Relaxed structures from a DFT study of Br2 adsorbed on bare cubic TaN(100), distorted

They can include metastable forms and reference structures, such as a clean host or a free molecule. Learned potentials proposed many of the starting structures, and made any amorphous part.

A slab (Br2N48Ta48), relaxed in r2SCAN+rVV10 with the first 32 atoms held:
98
Lattice="12.4087 0 0 0 12.4087 0 0 0 22" pbc="T T F"
N 0 0 5
N 3.102 0 5
N 6.204 0 5
N 9.306 0 5
Ta 1.551 1.551 5
Ta 4.653 1.551 5
Ta 7.755 1.551 5
Ta 10.858 1.551 5
N 0 3.102 5
N 3.102 3.102 5
N 6.204 3.102 5
N 9.306 3.102 5
Ta 1.551 4.653 5
Ta 4.653 4.653 5
Ta 7.755 4.653 5
Ta 10.858 4.653 5
N 0 6.204 5
N 3.102 6.204 5
N 6.204 6.204 5
N 9.306 6.204 5
Ta 1.551 7.755 5
Ta 4.653 7.755 5
Ta 7.755 7.755 5
Ta 10.858 7.755 5
N 0 9.306 5
N 3.102 9.306 5
N 6.204 9.306 5
N 9.306 9.306 5
Ta 1.551 10.858 5
Ta 4.653 10.858 5
Ta 7.755 10.858 5
Ta 10.858 10.858 5
Ta 2.907 0.001 7.133
Ta 9.148 0.004 7.115
N 4.645 1.357 7.102
N 10.851 1.388 7.146
N 1.599 1.736 7.108
N 7.762 1.734 7.133
Ta 3.308 3.105 7.148
Ta 9.459 3.109 7.116
N 1.596 4.484 7.103
N 10.86 4.828 7.131
N 4.594 4.85 7.107
Ta 9.156 6.204 7.11
N 4.608 7.59 7.109
N 10.84 7.595 7.139
N 7.756 7.925 7.126
N 1.563 7.981 7.106
Ta 3.301 9.332 7.143
Ta 9.457 9.313 7.114
N 1.559 10.673 7.111
N 7.761 10.696 7.122
N 10.851 11.042 7.12
N 4.643 11.069 7.11
Ta 0.143 0.009 7.211
Ta 6.064 3.111 7.214
Ta 12.321 3.102 7.229
N 7.763 4.482 7.156
Ta 0.134 6.233 7.207
Ta 2.886 6.233 7.15
Ta 6.287 6.201 7.226
Ta 6.065 9.328 7.211
Ta 12.264 9.3 7.284
Ta 6.351 12.394 7.282
Ta 7.661 1.447 9.225
Ta 1.428 1.62 9.223
Ta 4.708 1.589 9.197
Ta 10.982 1.657 9.247
Ta 10.978 4.535 9.237
Ta 1.442 4.55 9.222
Ta 4.761 4.726 9.226
Ta 7.634 7.624 9.236
Ta 1.474 7.745 9.203
Ta 4.772 7.664 9.219
Ta 10.943 10.749 9.219
Ta 4.746 10.835 9.204
Ta 1.471 10.891 9.201
N 9.338 0.028 9.298
Ta 7.623 4.75 9.253
N 9.288 6.178 9.314
N 9.284 9.303 9.278
N 3.06 0.015 9.369
N 3.127 3.115 9.408
N 9.312 3.101 9.356
N 3.07 6.193 9.388
Ta 10.949 7.852 9.391
N 3.143 9.299 9.366
Ta 7.668 10.958 9.382
N 12.398 6.172 9.499
N 6.228 9.276 9.503
N 6.077 0.041 9.634
N 12.37 0.007 9.573
N 6.235 3.103 9.582
N 0.115 9.336 9.65
N 0.021 3.103 9.915
N 6.175 6.192 9.913
Br 10.703 7.797 11.925
Br 7.905 11 11.921

A slab (Br2N48Ta48), relaxed in r2SCAN+rVV10 with the first 32 atoms held:
98
Lattice="12.4087 0 0 0 12.4087 0 0 0 22" pbc="T T F"
N 0 0 5
N 3.102 0 5
N 6.204 0 5
N 9.306 0 5
Ta 1.551 1.551 5
Ta 4.653 1.551 5
Ta 7.755 1.551 5
Ta 10.858 1.551 5
N 0 3.102 5
N 3.102 3.102 5
N 6.204 3.102 5
N 9.306 3.102 5
Ta 1.551 4.653 5
Ta 4.653 4.653 5
Ta 7.755 4.653 5
Ta 10.858 4.653 5
N 0 6.204 5
N 3.102 6.204 5
N 6.204 6.204 5
N 9.306 6.204 5
Ta 1.551 7.755 5
Ta 4.653 7.755 5
Ta 7.755 7.755 5
Ta 10.858 7.755 5
N 0 9.306 5
N 3.102 9.306 5
N 6.204 9.306 5
N 9.306 9.306 5
Ta 1.551 10.858 5
Ta 4.653 10.858 5
Ta 7.755 10.858 5
Ta 10.858 10.858 5
Ta 2.951 0.001 7.111
N 4.656 1.375 7.131
N 10.798 1.353 7.107
N 7.799 1.72 7.103
Ta 3.254 3.095 7.116
Ta 9.512 3.099 7.148
N 1.556 4.469 7.133
N 7.803 4.467 7.108
N 4.646 4.815 7.146
N 10.85 4.845 7.101
Ta 2.944 6.2 7.116
Ta 9.111 6.202 7.134
N 10.847 7.544 7.112
N 4.646 7.57 7.12
N 1.557 7.917 7.123
N 7.763 7.939 7.111
Ta 3.253 9.299 7.114
Ta 9.504 9.28 7.143
N 7.768 10.632 7.106
N 1.552 10.688 7.127
N 4.635 11.018 7.14
N 10.811 11.022 7.108
Ta 0.083 0.002 7.227
N 1.557 1.721 7.156
Ta 6.116 3.102 7.229
Ta 12.267 3.092 7.214
Ta 6.348 6.194 7.211
Ta 12.269 9.285 7.21
Ta 6.338 12.379 7.209
Ta 9.091 12.38 7.151
Ta 0.147 6.219 7.282
Ta 6.058 9.312 7.283
Ta 10.964 1.477 9.226
Ta 4.774 1.669 9.237
Ta 7.647 1.652 9.222
Ta 4.777 4.547 9.246
Ta 7.633 4.583 9.223
Ta 10.913 4.614 9.197
Ta 1.458 4.756 9.225
Ta 7.676 7.723 9.201
Ta 10.953 7.775 9.205
Ta 4.739 7.862 9.218
Ta 7.679 10.868 9.203
Ta 10.975 10.947 9.219
Ta 1.43 10.987 9.236
N 3.084 0.026 9.315
Ta 1.418 1.453 9.252
N 3.134 6.175 9.299
N 3.081 9.308 9.277
N 9.275 0.011 9.389
N 3.108 3.103 9.356
N 9.332 3.088 9.408
N 9.265 6.189 9.368
Ta 1.465 7.654 9.382
N 9.348 9.312 9.365
Ta 4.744 10.761 9.392
N 6.193 0.032 9.5
N 0.024 9.336 9.503
N 0.03 3.1 9.582
N 6.167 6.197 9.572
N 12.284 6.161 9.634
N 6.318 9.277 9.649
N 12.379 0.01 9.912
N 6.226 3.101 9.915
Br 1.703 7.612 11.921
Br 4.496 10.815 11.925

A slab (Br2N48Ta48), relaxed in rev-vdW-DF2 with the first 32 atoms held:
98
Lattice="12.4534 0 0 0 12.4534 0 0 0 22.0792" pbc="T T F"
N 0 0 5.018
N 3.113 0 5.018
N 6.226 0 5.018
N 9.339 0 5.018
Ta 1.557 1.557 5.018
Ta 4.67 1.557 5.018
Ta 7.783 1.557 5.018
Ta 10.897 1.557 5.018
N 0 3.113 5.018
N 3.113 3.113 5.018
N 6.226 3.113 5.018
N 9.339 3.113 5.018
Ta 1.557 4.67 5.018
Ta 4.67 4.67 5.018
Ta 7.783 4.67 5.018
Ta 10.897 4.67 5.018
N 0 6.226 5.018
N 3.113 6.226 5.018
N 6.226 6.226 5.018
N 9.339 6.226 5.018
Ta 1.557 7.783 5.018
Ta 4.67 7.783 5.018
Ta 7.783 7.783 5.018
Ta 10.897 7.783 5.018
N 0 9.339 5.018
N 3.113 9.339 5.018
N 6.226 9.339 5.018
N 9.339 9.339 5.018
Ta 1.557 10.897 5.018
Ta 4.67 10.897 5.018
Ta 7.783 10.897 5.018
Ta 10.897 10.897 5.018
N 7.795 1.72 7.147
N 10.887 4.839 7.149
N 4.659 7.603 7.148
N 10.884 7.593 7.148
N 1.558 7.947 7.136
N 1.563 10.722 7.145
N 7.791 10.698 7.147
N 4.669 1.381 7.151
N 10.876 1.367 7.156
N 1.569 1.723 7.175
Ta 3.267 3.111 7.162
Ta 9.508 3.1 7.17
N 1.568 4.493 7.157
N 7.802 4.487 7.154
N 4.659 4.837 7.166
Ta 2.946 6.231 7.163
Ta 6.353 6.221 7.249
Ta 9.17 6.215 7.161
N 7.795 7.954 7.154
Ta 3.269 9.335 7.157
Ta 9.51 9.333 7.172
N 4.658 11.054 7.151
N 10.884 11.066 7.151
Ta 2.966 12.448 7.156
Ta 6.344 12.425 7.248
Ta 9.166 12.44 7.177
Ta 6.115 3.112 7.261
Ta 12.331 3.105 7.253
Ta 0.139 6.237 7.273
Ta 6.087 9.347 7.281
Ta 12.332 9.319 7.254
Ta 0.112 12.452 7.262
Ta 1.46 1.512 9.279
Ta 4.756 1.638 9.263
Ta 7.717 1.584 9.259
Ta 10.968 1.565 9.268
Ta 4.758 4.608 9.272
Ta 10.953 4.622 9.255
Ta 1.471 4.721 9.262
Ta 7.697 4.665 9.265
Ta 7.713 7.745 9.256
Ta 4.752 7.846 9.255
Ta 10.973 7.819 9.254
N 3.098 9.337 9.332
Ta 7.725 10.921 9.254
Ta 10.967 10.911 9.26
Ta 1.47 10.99 9.258
N 3.103 0.027 9.376
N 3.113 3.114 9.428
N 3.138 6.197 9.361
N 9.315 6.217 9.425
Ta 1.489 7.721 9.413
N 9.366 9.342 9.435
Ta 4.748 10.833 9.423
N 9.319 0.01 9.451
N 9.355 3.11 9.466
N 6.22 0.03 9.563
N 6.195 6.221 9.643
N 12.359 6.195 9.608
N 6.316 9.319 9.629
N 0.022 9.371 9.571
N 12.407 0.014 9.731
N 0.024 3.114 9.67
N 6.265 3.113 9.75
Br 1.686 7.644 11.959
Br 4.531 10.838 11.965

A slab (Br2N48Ta48), relaxed in vdW-DF2 with the first 32 atoms held:
98
Lattice="12.7711 0 0 0 12.7711 0 0 0 22.6424" pbc="T T F"
N 0 0 5.146
N 3.193 0 5.146
N 6.385 0 5.146
N 9.578 0 5.146
Ta 1.596 1.596 5.146
Ta 4.789 1.596 5.146
Ta 7.981 1.596 5.146
Ta 11.175 1.596 5.146
N 0 3.193 5.146
N 3.193 3.193 5.146
N 6.385 3.193 5.146
N 9.578 3.193 5.146
Ta 1.596 4.789 5.146
Ta 4.789 4.789 5.146
Ta 7.981 4.789 5.146
Ta 11.175 4.789 5.146
N 0 6.385 5.146
N 3.193 6.385 5.146
N 6.385 6.385 5.146
N 9.578 6.385 5.146
Ta 1.596 7.981 5.146
Ta 4.789 7.981 5.146
Ta 7.981 7.981 5.146
Ta 11.175 7.981 5.146
N 0 9.578 5.146
N 3.193 9.578 5.146
N 6.385 9.578 5.146
N 9.578 9.578 5.146
Ta 1.596 11.175 5.146
Ta 4.789 11.175 5.146
Ta 7.981 11.175 5.146
Ta 11.175 11.175 5.146
Ta 3.063 0.001 7.322
N 11.101 1.393 7.318
N 8.034 1.766 7.328
Ta 3.323 3.194 7.325
N 8.048 4.6 7.32
N 11.147 4.988 7.332
Ta 3.046 6.373 7.33
N 1.608 8.128 7.346
N 8 8.175 7.339
Ta 3.336 9.582 7.328
N 8.022 10.944 7.341
N 11.115 11.337 7.327
N 4.789 1.433 7.367
N 1.605 1.762 7.399
Ta 9.811 3.187 7.361
Ta 12.611 3.183 7.427
N 1.591 4.61 7.375
N 4.783 4.95 7.389
Ta 6.543 6.378 7.414
Ta 9.351 6.388 7.356
N 4.782 7.809 7.351
N 11.148 7.76 7.352
Ta 9.811 9.545 7.361
Ta 12.62 9.548 7.403
N 1.596 11.01 7.357
N 4.775 11.332 7.368
Ta 6.535 12.739 7.414
Ta 9.332 12.743 7.36
Ta 0.067 0.005 7.476
Ta 6.311 3.2 7.482
Ta 0.123 6.402 7.53
Ta 6.266 9.601 7.522
Ta 11.307 1.487 9.53
Ta 7.85 1.749 9.536
Ta 7.836 4.7 9.528
Ta 11.261 4.778 9.511
Ta 1.49 4.922 9.539
Ta 11.313 7.939 9.521
Ta 7.881 8.006 9.512
Ta 4.909 8.122 9.522
N 3.195 9.567 9.543
Ta 7.855 11.156 9.517
Ta 1.435 11.323 9.541
Ta 11.313 11.302 9.525
N 3.135 0.002 9.57
Ta 1.436 1.451 9.571
Ta 4.944 1.764 9.552
N 3.24 3.204 9.605
N 9.604 3.19 9.633
Ta 4.942 4.668 9.566
N 3.2 6.367 9.564
N 9.54 6.381 9.592
N 9.615 9.569 9.576
N 9.551 12.768 9.605
N 6.373 0.04 9.746
Ta 1.5 7.853 9.729
N 0.01 9.596 9.746
Ta 4.877 11.053 9.735
N 0.042 3.183 9.826
N 6.354 6.39 9.819
N 12.649 6.318 10.044
N 6.501 9.545 10.054
N 12.737 0.001 10.287
N 6.41 3.207 10.29
Br 1.763 7.928 12.316
Br 4.609 11.211 12.313

A slab (Br2N48Ta48), relaxed in RPBE with the first 32 atoms held:
98
Lattice="12.5552 0 0 0 12.5552 0 0 0 22.2596" pbc="T T F"
N 0 0 5.059
N 3.139 0 5.059
N 6.277 0 5.059
N 9.416 0 5.059
Ta 1.569 1.569 5.059
Ta 4.708 1.569 5.059
Ta 7.846 1.569 5.059
Ta 10.986 1.569 5.059
N 0 3.139 5.059
N 3.139 3.139 5.059
N 6.277 3.139 5.059
N 9.416 3.139 5.059
Ta 1.569 4.708 5.059
Ta 4.708 4.708 5.059
Ta 7.846 4.708 5.059
Ta 10.986 4.708 5.059
N 0 6.277 5.059
N 3.139 6.277 5.059
N 6.277 6.277 5.059
N 9.416 6.277 5.059
Ta 1.569 7.846 5.059
Ta 4.708 7.846 5.059
Ta 7.846 7.846 5.059
Ta 10.986 7.846 5.059
N 0 9.416 5.059
N 3.139 9.416 5.059
N 6.277 9.416 5.059
N 9.416 9.416 5.059
Ta 1.569 10.986 5.059
Ta 4.708 10.986 5.059
Ta 7.846 10.986 5.059
Ta 10.986 10.986 5.059
N 4.705 1.395 7.212
N 10.934 1.372 7.199
N 1.584 1.74 7.237
N 7.882 1.733 7.192
Ta 3.288 3.137 7.212
Ta 9.607 3.129 7.236
N 1.576 4.528 7.211
N 7.889 4.523 7.199
N 4.698 4.874 7.227
N 10.979 4.889 7.192
Ta 2.98 6.279 7.215
Ta 9.234 6.269 7.222
N 10.975 7.644 7.198
N 4.699 7.663 7.2
N 1.575 8.009 7.205
N 7.858 8.023 7.2
Ta 3.287 9.411 7.213
Ta 9.602 9.399 7.232
N 1.574 10.814 7.207
N 7.856 10.768 7.194
N 4.691 11.143 7.222
N 10.951 11.152 7.197
Ta 9.216 12.53 7.239
Ta 2.994 12.553 7.206
Ta 0.086 0.004 7.291
Ta 6.189 3.14 7.292
Ta 12.426 3.126 7.294
Ta 0.143 6.295 7.345
Ta 6.411 6.266 7.288
Ta 6.136 9.425 7.347
Ta 12.43 9.393 7.296
Ta 6.396 12.524 7.293
Ta 11.079 1.513 9.333
Ta 4.826 1.687 9.334
Ta 7.75 1.662 9.326
Ta 4.83 4.61 9.345
Ta 7.736 4.649 9.33
Ta 11.04 4.668 9.308
Ta 1.478 4.791 9.324
Ta 7.767 7.818 9.31
Ta 4.795 7.939 9.315
Ta 11.069 7.867 9.311
Ta 7.783 10.993 9.31
Ta 1.448 11.115 9.33
Ta 11.09 11.06 9.323
N 3.112 0.028 9.443
Ta 1.438 1.483 9.35
N 3.165 6.247 9.433
N 3.129 9.416 9.411
N 9.384 0.009 9.523
N 3.149 3.14 9.491
N 9.444 3.128 9.546
N 9.372 6.265 9.501
Ta 1.482 7.749 9.509
N 9.46 9.42 9.504
Ta 4.805 10.896 9.518
N 6.278 0.035 9.615
N 0.017 9.446 9.623
N 0.022 3.137 9.714
N 12.438 6.232 9.724
N 6.25 6.269 9.698
N 6.381 9.385 9.748
N 12.517 0.013 9.979
N 6.304 3.14 9.992
Br 1.647 7.682 12.092
Br 4.624 10.963 12.095
